Relaxed crystal structures

Ba2SrFeN3 (P4/nmm), relaxed in r2SCAN:
{"group": "P4/nmm", "origin": 2, "cell": {"a": 4.03, "c": 18.217}, "sites": [["Ba", "2c", 0.25, 0.25, 0.0756], ["Ba", "2c", 0.25, 0.25, 0.2916], ["Sr", "2c", 0.25, 0.25, 0.5666], ["Fe", "2c", 0.25, 0.25, 0.8189], ["N", "2c", 0.25, 0.25, 0.4293], ["N", "2c", 0.25, 0.25, 0.7242], ["N", "2c", 0.25, 0.25, 0.9146]]}

Ba2SrFeN3 (P21/m), relaxed in r2SCAN:
{"group": "P2_1/m", "cell": {"a": 7.976, "b": 5.439, "c": 7.825, "beta": 117.95}, "sites": [["Sr", "2e", 0.379, 0.25, 0.2946], ["Ba", "2e", 0.7275, 0.25, 0.0832], ["Ba", "2e", 0.9213, 0.25, 0.6489], ["Fe", "2e", 0.3452, 0.25, 0.6727], ["N", "2e", 0.1447, 0.25, 0.4509], ["N", "2e", 0.5666, 0.25, 0.6825], ["N", "2e", 0.3274, 0.25, 0.8832]]}

Ba2SrFeN3 (P21/m), relaxed in r2SCAN:
{"group": "P2_1/m", "cell": {"a": 6.924, "b": 5.546, "c": 7.447, "beta": 99.19}, "sites": [["Ba", "2e", 0.0994, 0.25, 0.3222], ["Ba", "2e", 0.6755, 0.25, 0.9177], ["Sr", "2e", 0.632, 0.25, 0.415], ["Fe", "2e", 0.2021, 0.25, 0.7712], ["N", "2e", 0.3003, 0.25, 0.0059], ["N", "2e", 0.3826, 0.25, 0.6192], ["N", "2e", 0.954, 0.25, 0.6501]]}

Ba2SrFeN3 (Pm), relaxed in r2SCAN:
{"group": "Pm", "cell": {"a": 8.035, "b": 5.453, "c": 7.888, "beta": 119.4}, "sites": [["Sr", "1a", 0.362, 0, 0.278], ["Sr", "1a", 0.698, 0, 0.0621], ["Ba", "1a", 0.9124, 0, 0.6309], ["Fe", "1a", 0.3321, 0, 0.658], ["N", "1a", 0.1276, 0, 0.4348], ["N", "1a", 0.5517, 0, 0.669], ["N", "1a", 0.3237, 0, 0.8728], ["Ba", "1b", 0.6287, 0.5, 0.7105], ["Ba", "1b", 0.2667, 0.5, 0.8969], ["Ba", "1b", 0.0735, 0.5, 0.3372], ["Fe", "1b", 0.6557, 0.5, 0.3112], ["N", "1b", 0.8595, 0.5, 0.5347], ["N", "1b", 0.4329, 0.5, 0.2945], ["N", "1b", 0.678, 0.5, 0.1049]]}

Ba2SrFeN3 (P61), relaxed in r2SCAN:
{"group": "P6_1", "cell": {"a": 7.985, "c": 16.346}, "sites": [["Sr", "6a", 0.363, 0.2939, 0], ["Ba", "6a", 0.7259, 0.0903, -0.0015], ["Ba", "6a", 0.9152, 0.6421, 0.9955], ["Fe", "6a", 0.3341, 0.667, -0.002], ["N", "6a", 0.1296, 0.4423, 0.0051], ["N", "6a", 0.5566, 0.6813, -0.0029], ["N", "6a", 0.3181, 0.8744, 0.9919]]}

Ba2SrFeN3 (C2/m), relaxed in r2SCAN:
{"group": "C2/m", "cell": {"a": 7.042, "b": 11.336, "c": 6.697, "beta": 102.42}, "sites": [["Ba", "4g", 0, 0.2523, 0], ["Ba", "4h", 0, 0.1816, 0.5], ["Sr", "4i", 0.6115, 0, 0.3429], ["Fe", "4i", 0.1666, 0, 0.1421], ["N", "8j", 0.3057, 0.1379, 0.279], ["N", "4i", 0.1096, 0, 0.8381]]}

Ba2SrFeN3 (P-1), relaxed in r2SCAN:
{"group": "P-1", "cell": {"a": 8.037, "b": 7.913, "c": 10.873, "alpha": 89.89, "beta": 90.11, "gamma": 119.55}, "sites": [["Sr", "2i", 0.3672, 0.2913, 0.1248], ["Ba", "2i", 0.7274, 0.0903, 0.1217], ["Ba", "2i", 0.9214, 0.6478, 0.1274], ["Fe", "2i", 0.3398, 0.6713, 0.1252], ["N", "2i", 0.1369, 0.4479, 0.1248], ["N", "2i", 0.5601, 0.6853, 0.116], ["N", "2i", 0.3244, 0.8805, 0.1345], ["Ba", "2i", 0.3622, 0.2745, 0.6253], ["Sr", "2i", 0.7048, 0.0712, 0.6279], ["Ba", "2i", 0.9172, 0.6454, 0.6224], ["Fe", "2i", 0.3353, 0.6727, 0.6248], ["N", "2i", 0.1312, 0.4503, 0.626], ["N", "2i", 0.5571, 0.6903, 0.6341], ["N", "2i", 0.3197, 0.8811, 0.6149]]}

Ba2SrFeN3 (R-3), relaxed in r2SCAN:
{"group": "R-3", "cell": {"a": 13.753, "c": 16.426}, "sites": [["Sr", "18f", 0.2139, 0.0694, 0.0819], ["Ba", "18f", 0.2143, 0.0617, 0.4146], ["Ba", "18f", 0.2118, 0.0633, 0.753], ["Fe", "18f", 0.3301, 0.3291, 0.0833], ["N", "18f", 0.1853, 0.2474, 0.0766], ["N", "18f", 0.4116, 0.2668, 0.0906], ["N", "18f", 0.3941, 0.4732, 0.0833]]}

Ba2SrFeN3 (P21/m), relaxed in r2SCAN:
{"group": "P2_1/m", "cell": {"a": 39.98, "b": 5.458, "c": 7.929, "beta": 119.84}, "sites": [["Sr", "2e", 0.0675, 0.25, 0.273], ["Ba", "2e", 0.266, 0.25, 0.2598], ["Ba", "2e", 0.472, 0.25, 0.2751], ["Ba", "2e", 0.6778, 0.25, 0.292], ["Sr", "2e", 0.8797, 0.25, 0.3021], ["Sr", "2e", 0.1339, 0.25, 0.057], ["Ba", "2e", 0.3399, 0.25, 0.0724], ["Ba", "2e", 0.5455, 0.25, 0.0888], ["Ba", "2e", 0.7508, 0.25, 0.1036], ["Sr", "2e", 0.9491, 0.25, 0.0928], ["Ba", "2e", 0.1759, 0.25, 0.6281], ["Ba", "2e", 0.3804, 0.25, 0.6318], ["Ba", "2e", 0.5859, 0.25, 0.6481], ["Ba", "2e", 0.7924, 0.25, 0.664], ["Sr", "2e", 0.9837, 0.25, 0.6377], ["Fe", "2e", 0.062, 0.25, 0.6518], ["Fe", "2e", 0.26, 0.25, 0.6521], ["Fe", "2e", 0.4657, 0.25, 0.6681], ["Fe", "2e", 0.6712, 0.25, 0.6839], ["Fe", "2e", 0.8761, 0.25, 0.6891], ["N", "2e", 0.0215, 0.25, 0.4207], ["N", "2e", 0.2181, 0.25, 0.4308], ["N", "2e", 0.424, 0.25, 0.4461], ["N", "2e", 0.6296, 0.25, 0.4616], ["N", "2e", 0.8351, 0.25, 0.4637], ["N", "2e", 0.1073, 0.25, 0.6748], ["N", "2e", 0.3043, 0.25, 0.665], ["N", "2e", 0.5101, 0.25, 0.6825], ["N", "2e", 0.7156, 0.25, 0.6992], ["N", "2e", 0.9208, 0.25, 0.7025], ["N", "2e", 0.0581, 0.25, 0.8614], ["N", "2e", 0.2581, 0.25, 0.8635], ["N", "2e", 0.4629, 0.25, 0.8771], ["N", "2e", 0.6682, 0.25, 0.8923], ["N", "2e", 0.8721, 0.25, 0.8981]]}

Ba2SrAlN3 (P21/m), no spin, relaxed in r2SCAN:
{"group": "P2_1/m", "cell": {"a": 8.008, "b": 5.56, "c": 7.68, "beta": 117.39}, "sites": [["Sr", "2e", 0.3771, 0.25, 0.3038], ["Ba", "2e", 0.7111, 0.25, 0.0672], ["Ba", "2e", 0.9332, 0.25, 0.651], ["Al", "2e", 0.339, 0.25, 0.6741], ["N", "2e", 0.1325, 0.25, 0.431], ["N", "2e", 0.5761, 0.25, 0.6882], ["N", "2e", 0.3137, 0.25, 0.9007]]}

Ba2SrAlN3 (P21/m), no spin, relaxed in r2SCAN:
{"group": "P2_1/m", "cell": {"a": 7.034, "b": 5.621, "c": 7.454, "beta": 101.62}, "sites": [["Ba", "2e", 0.1011, 0.25, 0.3203], ["Ba", "2e", 0.6697, 0.25, 0.9134], ["Sr", "2e", 0.6256, 0.25, 0.4188], ["Al", "2e", 0.1974, 0.25, 0.772], ["N", "2e", 0.3034, 0.25, 0.0163], ["N", "2e", 0.381, 0.25, 0.6152], ["N", "2e", 0.9422, 0.25, 0.6529]]}

Ba2SrFeN3 (P-1), relaxed in r2SCAN:
{"group": "P-1", "cell": {"a": 7.985, "b": 7.924, "c": 27.346, "alpha": 89.94, "beta": 90.06, "gamma": 119.79}, "sites": [["Sr", "2i", 0.3654, 0.2907, 0.0463], ["Sr", "2i", 0.7083, 0.0717, 0.0473], ["Sr", "2i", 0.9322, 0.6414, 0.0479], ["Fe", "2i", 0.3354, 0.6694, 0.0466], ["N", "2i", 0.1303, 0.4432, 0.0448], ["N", "2i", 0.5609, 0.6881, 0.0481], ["N", "2i", 0.3148, 0.8769, 0.0476], ["Sr", "2i", 0.6366, 0.7083, 0.1428], ["Sr", "2i", 0.2939, 0.9254, 0.143], ["Ba", "2i", 0.0841, 0.3543, 0.1435], ["Fe", "2i", 0.6641, 0.3294, 0.1403], ["N", "2i", 0.8689, 0.5557, 0.1415], ["N", "2i", 0.4397, 0.3115, 0.1409], ["N", "2i", 0.6788, 0.119, 0.1411], ["Ba", "2i", 0.3663, 0.2754, 0.2437], ["Ba", "2i", 0.7274, 0.0889, 0.2426], ["Ba", "2i", 0.9171, 0.643, 0.2426], ["Fe", "2i", 0.3372, 0.6708, 0.2406], ["N", "2i", 0.1313, 0.4474, 0.2444], ["N", "2i", 0.5607, 0.6872, 0.2393], ["N", "2i", 0.3184, 0.878, 0.2399], ["Ba", "2i", 0.6369, 0.726, 0.3454], ["Ba", "2i", 0.2748, 0.9098, 0.3455], ["Ba", "2i", 0.0874, 0.3602, 0.346], ["Fe", "2i", 0.6666, 0.332, 0.3457], ["N", "2i", 0.873, 0.5558, 0.3457], ["N", "2i", 0.4438, 0.3165, 0.3459], ["N", "2i", 0.6821, 0.1232, 0.3455], ["Ba", "2i", 0.3633, 0.2737, 0.4487], ["Ba", "2i", 0.7261, 0.0898, 0.4486], ["Ba", "2i", 0.912, 0.639, 0.4485], ["Fe", "2i", 0.3336, 0.6682, 0.4482], ["N", "2i", 0.1272, 0.4443, 0.4486], ["N", "2i", 0.5568, 0.6845, 0.448], ["N", "2i", 0.3168, 0.8763, 0.4481]]}

Ba2SrFeN3 (P-3), relaxed in r2SCAN:
{"group": "P-3", "cell": {"a": 7.956, "c": 16.429}, "sites": [["Ba", "6g", 0.0872, 0.3608, 0.2439], ["Ba", "6g", 0.089, 0.3627, 0.5859], ["Sr", "6g", 0.0729, 0.364, 0.9206], ["Fe", "2d", "1/3", "2/3", 0.0746], ["Fe", "2d", "1/3", "2/3", 0.4156], ["Fe", "2d", "1/3", "2/3", 0.762], ["N", "6g", 0.1256, 0.4428, 0.4154], ["N", "6g", 0.1267, 0.4405, 0.0762], ["N", "6g", 0.1265, 0.4416, 0.7606]]}
